Relaxed structures from a DFT study of WSi2 (I4/mmm); C11b structure, under a constant hydrostatic tension of 2 GPa, in tension along [001]

They can include metastable forms, forms that only their symmetry keeps from distorting, and reference structures, such as a clean host or a free molecule. Many lattices were held, and may come from another functional.

The crystal (WSi2), relaxed in r2SCAN with its tensile strain held at 1% and its other strains free, under a hydrostatic tension of 2 GPa:
{"group": "I4/mmm", "cell": {"a": 3.216, "c": 7.898}, "sites": [["Si", "4e", 0, 0, 0.3352], ["W", "2a", 0, 0, 0]]}

The crystal (WSi2), relaxed in r2SCAN with its tensile strain held at 2.5% and its other strains free, under a hydrostatic tension of 2 GPa:
{"group": "I4/mmm", "cell": {"a": 3.208, "c": 8.015}, "sites": [["Si", "4e", 0, 0, 0.3356], ["W", "2a", 0, 0, 0]]}

The crystal (WSi2), relaxed in r2SCAN with its tensile strain held at 5% and its other strains free, under a hydrostatic tension of 2 GPa:
{"group": "I4/mmm", "cell": {"a": 3.195, "c": 8.21}, "sites": [["Si", "4e", 0, 0, 0.3365], ["W", "2a", 0, 0, 0]]}

The crystal (WSi2), relaxed in r2SCAN with its tensile strain held at 7.5% and its other strains free, under a hydrostatic tension of 2 GPa:
{"group": "I4/mmm", "cell": {"a": 3.183, "c": 8.406}, "sites": [["Si", "4e", 0, 0, 0.3377], ["W", "2a", 0, 0, 0]]}

The crystal (WSi2), relaxed in r2SCAN with its tensile strain held at 10% and its other strains free, under a hydrostatic tension of 2 GPa:
{"group": "I4/mmm", "cell": {"a": 3.172, "c": 8.601}, "sites": [["Si", "4e", 0, 0, 0.3392], ["W", "2a", 0, 0, 0]]}

The crystal (WSi2), relaxed in r2SCAN with its tensile strain held at 12.5% and its other strains free, under a hydrostatic tension of 2 GPa:
{"group": "I4/mmm", "cell": {"a": 3.161, "c": 8.797}, "sites": [["Si", "4e", 0, 0, 0.3411], ["W", "2a", 0, 0, 0]]}

The crystal (WSi2), relaxed in r2SCAN with its tensile strain held at 15% and its other strains free, under a hydrostatic tension of 2 GPa:
{"group": "I4/mmm", "cell": {"a": 3.15, "c": 8.992}, "sites": [["Si", "4e", 0, 0, 0.3437], ["W", "2a", 0, 0, 0]]}

The crystal (WSi2), relaxed in r2SCAN with its tensile strain held at 17.5% and its other strains free, under a hydrostatic tension of 2 GPa:
{"group": "I4/mmm", "cell": {"a": 3.143, "c": 9.188}, "sites": [["Si", "4e", 0, 0, 0.3467], ["W", "2a", 0, 0, 0]]}

The crystal (WSi2), relaxed in r2SCAN with its tensile strain held at 20% and its other strains free, under a hydrostatic tension of 2 GPa:
{"group": "I4/mmm", "cell": {"a": 3.137, "c": 9.383}, "sites": [["Si", "4e", 0, 0, 0.3497], ["W", "2a", 0, 0, 0]]}

The crystal (WSi2), relaxed in r2SCAN with its tensile strain held at 16.25% and its other strains free, under a hydrostatic tension of 2 GPa:
{"group": "I4/mmm", "cell": {"a": 3.147, "c": 9.09}, "sites": [["Si", "4e", 0, 0, 0.345], ["W", "2a", 0, 0, 0]]}

The crystal (WSi2), relaxed in PBEsol with its tensile strain held at 1% and its other strains free, under a hydrostatic tension of 2 GPa:
{"group": "I4/mmm", "cell": {"a": 3.208, "c": 7.914}, "sites": [["Si", "4e", 0, 0, 0.3349], ["W", "2a", 0, 0, 0]]}

The crystal (WSi2), relaxed in PBEsol with its tensile strain held at 2.5% and its other strains free, under a hydrostatic tension of 2 GPa:
{"group": "I4/mmm", "cell": {"a": 3.2, "c": 8.032}, "sites": [["Si", "4e", 0, 0, 0.3352], ["W", "2a", 0, 0, 0]]}

The crystal (WSi2), relaxed in PBEsol with its tensile strain held at 5% and its other strains free, under a hydrostatic tension of 2 GPa:
{"group": "I4/mmm", "cell": {"a": 3.187, "c": 8.228}, "sites": [["Si", "4e", 0, 0, 0.3359], ["W", "2a", 0, 0, 0]]}

The crystal (WSi2), relaxed in PBEsol with its tensile strain held at 7.5% and its other strains free, under a hydrostatic tension of 2 GPa:
{"group": "I4/mmm", "cell": {"a": 3.173, "c": 8.424}, "sites": [["Si", "4e", 0, 0, 0.3369], ["W", "2a", 0, 0, 0]]}

The crystal (WSi2), relaxed in PBEsol with its tensile strain held at 10% and its other strains free, under a hydrostatic tension of 2 GPa:
{"group": "I4/mmm", "cell": {"a": 3.162, "c": 8.62}, "sites": [["Si", "4e", 0, 0, 0.3383], ["W", "2a", 0, 0, 0]]}

The crystal (WSi2), relaxed in PBEsol with its tensile strain held at 12.5% and its other strains free, under a hydrostatic tension of 2 GPa:
{"group": "I4/mmm", "cell": {"a": 3.149, "c": 8.815}, "sites": [["Si", "4e", 0, 0, 0.3405], ["W", "2a", 0, 0, 0]]}

The crystal (WSi2), relaxed in PBEsol with its tensile strain held at 15% and its other strains free, under a hydrostatic tension of 2 GPa:
{"group": "I4/mmm", "cell": {"a": 3.138, "c": 9.011}, "sites": [["Si", "4e", 0, 0, 0.3431], ["W", "2a", 0, 0, 0]]}

The crystal (WSi2), relaxed in PBEsol with its tensile strain held at 20% and its other strains free, under a hydrostatic tension of 2 GPa:
{"group": "I4/mmm", "cell": {"a": 3.117, "c": 9.403}, "sites": [["Si", "4e", 0, 0, 0.3476], ["W", "2a", 0, 0, 0]]}

The crystal (WSi2), relaxed in PBEsol with its tensile strain held at 22.5% and its other strains free, under a hydrostatic tension of 2 GPa:
{"group": "I4/mmm", "cell": {"a": 3.104, "c": 9.599}, "sites": [["Si", "4e", 0, 0, 0.3496], ["W", "2a", 0, 0, 0]]}

The crystal (WSi2), relaxed in PBEsol with its tensile strain held at 17.5% and its other strains free, under a hydrostatic tension of 2 GPa:
{"group": "I4/mmm", "cell": {"a": 3.126, "c": 9.207}, "sites": [["Si", "4e", 0, 0, 0.3449], ["W", "2a", 0, 0, 0]]}

The crystal (WSi2), relaxed in RPBE with its tensile strain held at 1% and its other strains free, under a hydrostatic tension of 2 GPa:
{"group": "I4/mmm", "cell": {"a": 3.247, "c": 7.991}, "sites": [["Si", "4e", 0, 0, 0.3349], ["W", "2a", 0, 0, 0]]}

The crystal (WSi2), relaxed in RPBE with its tensile strain held at 2.5% and its other strains free, under a hydrostatic tension of 2 GPa:
{"group": "I4/mmm", "cell": {"a": 3.239, "c": 8.109}, "sites": [["Si", "4e", 0, 0, 0.3352], ["W", "2a", 0, 0, 0]]}

The crystal (WSi2), relaxed in RPBE with its tensile strain held at 5% and its other strains free, under a hydrostatic tension of 2 GPa:
{"group": "I4/mmm", "cell": {"a": 3.226, "c": 8.307}, "sites": [["Si", "4e", 0, 0, 0.3358], ["W", "2a", 0, 0, 0]]}

The crystal (WSi2), relaxed in RPBE with its tensile strain held at 7.5% and its other strains free, under a hydrostatic tension of 2 GPa:
{"group": "I4/mmm", "cell": {"a": 3.213, "c": 8.505}, "sites": [["Si", "4e", 0, 0, 0.3368], ["W", "2a", 0, 0, 0]]}

The crystal (WSi2), relaxed in RPBE with its tensile strain held at 10% and its other strains free, under a hydrostatic tension of 2 GPa:
{"group": "I4/mmm", "cell": {"a": 3.201, "c": 8.703}, "sites": [["Si", "4e", 0, 0, 0.3383], ["W", "2a", 0, 0, 0]]}

The crystal (WSi2), relaxed in RPBE with its tensile strain held at 12.5% and its other strains free, under a hydrostatic tension of 2 GPa:
{"group": "I4/mmm", "cell": {"a": 3.19, "c": 8.9}, "sites": [["Si", "4e", 0, 0, 0.3405], ["W", "2a", 0, 0, 0]]}

The crystal (WSi2), relaxed in RPBE with its tensile strain held at 15% and its other strains free, under a hydrostatic tension of 2 GPa:
{"group": "I4/mmm", "cell": {"a": 3.18, "c": 9.098}, "sites": [["Si", "4e", 0, 0, 0.3432], ["W", "2a", 0, 0, 0]]}

The crystal (WSi2), relaxed in RPBE with its tensile strain held at 20% and its other strains free, under a hydrostatic tension of 2 GPa:
{"group": "I4/mmm", "cell": {"a": 3.161, "c": 9.494}, "sites": [["Si", "4e", 0, 0, 0.3481], ["W", "2a", 0, 0, 0]]}

The crystal (WSi2), relaxed in RPBE with its tensile strain held at 22.5% and its other strains free, under a hydrostatic tension of 2 GPa:
{"group": "I4/mmm", "cell": {"a": 3.149, "c": 9.692}, "sites": [["Si", "4e", 0, 0, 0.3504], ["W", "2a", 0, 0, 0]]}

The crystal (WSi2), relaxed in RPBE with its tensile strain held at 17.5% and its other strains free, under a hydrostatic tension of 2 GPa:
{"group": "I4/mmm", "cell": {"a": 3.169, "c": 9.296}, "sites": [["Si", "4e", 0, 0, 0.3452], ["W", "2a", 0, 0, 0]]}
